Relaxed structures: La2Y2Sn2O

One point defect at a time was put into La2Y2Sn2O: O vacancy; Y vacancy; Sn vacancy. The perfect cell has 35 atoms. Its lattice was held, and the atoms relaxed.

A neutral O vacancy in La2Y2Sn2O (I4/mmm), 35-atom cell, relaxed in r2SCAN:
{"group": "I4/m", "cell": {"a": 10.484, "c": 17.191}, "sites": [["La", "4e", 0, 0, 0.1758], ["La", "16i", 0.0993, 0.7003, 0.3263], ["O", "8h", 0.0991, 0.7003, 0.5], ["Sn", "4e", 0, 0, 0.3697], ["Sn", "16i", 0.0995, 0.7011, 0.131], ["Y", "4c", 0, 0.5, 0], ["Y", "8h", 0.0985, 0.1994, 0.5], ["Y", "8h", 0.1034, 0.2049, 0]]}

A neutral O vacancy in La2Y2Sn2O (I4/mmm), 35-atom cell, relaxed in PBEsol:
{"group": "I4/m", "cell": {"a": 10.37, "c": 16.896}, "sites": [["La", "4e", 0, 0, 0.1763], ["La", "16i", 0.0992, 0.6999, 0.3276], ["O", "8h", 0.0994, 0.7, 0.5], ["Sn", "4e", 0, 0, 0.3693], ["Sn", "16i", 0.0996, 0.7015, 0.132], ["Y", "4c", 0, 0.5, 0], ["Y", "8h", 0.099, 0.1999, 0.5], ["Y", "8h", 0.1027, 0.2042, 0]]}

A neutral Y vacancy in La2Y2Sn2O (I4/mmm), 35-atom cell, relaxed in r2SCAN:
{"group": "C2/m", "cell": {"a": 14.826, "b": 17.191, "c": 10.484, "beta": 135.0}, "sites": [["La", "4h", 0, 0.3279, 0.5], ["La", "8j", 0.0955, 0.1709, 0.2926], ["La", "8j", 0.2, 0.3288, 0.0968], ["O", "2d", 0, 0.5, 0.5], ["O", "4i", 0.1064, 0, 0.3257], ["O", "4i", 0.1997, 0.5, 0.0903], ["Sn", "4h", 0, 0.1317, 0.5], ["Sn", "8j", 0.1042, 0.3689, 0.304], ["Sn", "8j", 0.2051, 0.136, 0.106], ["Y", "2b", 0, 0.5, 0], ["Y", "4i", 0.0879, 0.5, 0.7852], ["Y", "4i", 0.099, 0, 0.8305], ["Y", "4i", 0.1934, 0, 0.6071], ["Y", "4i", 0.2251, 0.5, 0.6315]]}

A neutral Y vacancy in La2Y2Sn2O (I4/mmm), 35-atom cell, relaxed in PBEsol:
{"group": "C2/m", "cell": {"a": 14.666, "b": 16.896, "c": 10.37, "beta": 135.0}, "sites": [["La", "4h", 0, 0.3286, 0.5], ["La", "8j", 0.0967, 0.1697, 0.2938], ["La", "8j", 0.2, 0.3299, 0.0982], ["O", "2d", 0, 0.5, 0.5], ["O", "4i", 0.1062, 0, 0.3224], ["O", "4i", 0.2009, 0.5, 0.0921], ["Sn", "4h", 0, 0.1322, 0.5], ["Sn", "8j", 0.1038, 0.3678, 0.3041], ["Sn", "8j", 0.2049, 0.1366, 0.1051], ["Y", "2b", 0, 0.5, 0], ["Y", "4i", 0.0903, 0.5, 0.7885], ["Y", "4i", 0.0986, 0, 0.8255], ["Y", "4i", 0.1959, 0, 0.6072], ["Y", "4i", 0.2208, 0.5, 0.6275]]}

A neutral Sn vacancy in La2Y2Sn2O (I4/mmm), 35-atom cell, relaxed in r2SCAN:
{"group": "I4", "cell": {"a": 10.484, "c": 17.191}, "sites": [["La", "2a", 0, 0, 0.0204], ["La", "2a", 0, 0, 0.3739], ["La", "8c", 0.1002, 0.7, 0.5262], ["La", "8c", 0.1026, 0.6888, 0.8714], ["O", "2a", 0, 0, 0.2027], ["O", "8c", 0.0987, 0.7017, 0.7041], ["Sn", "2a", 0, 0, 0.5716], ["Sn", "8c", 0.0995, 0.7016, 0.0678], ["Sn", "8c", 0.1036, 0.7001, 0.3316], ["Y", "4b", 0, 0.5, 0.1988], ["Y", "8c", 0.099, 0.1993, 0.1992], ["Y", "8c", 0.1019, 0.2023, 0.7]]}

A neutral Sn vacancy in La2Y2Sn2O (I4/mmm), 35-atom cell, relaxed in PBEsol:
{"group": "I4", "cell": {"a": 10.37, "c": 16.896}, "sites": [["La", "2a", 0, 0, 0.0226], ["La", "2a", 0, 0, 0.3735], ["La", "8c", 0.0999, 0.7002, 0.5275], ["La", "8c", 0.1026, 0.691, 0.8706], ["O", "2a", 0, 0, 0.2016], ["O", "8c", 0.0991, 0.7016, 0.7038], ["Sn", "2a", 0, 0, 0.5708], ["Sn", "8c", 0.0995, 0.7014, 0.0669], ["Sn", "8c", 0.1026, 0.7, 0.3324], ["Y", "4b", 0, 0.5, 0.1988], ["Y", "8c", 0.0993, 0.1992, 0.1993], ["Y", "8c", 0.1015, 0.2024, 0.6998]]}
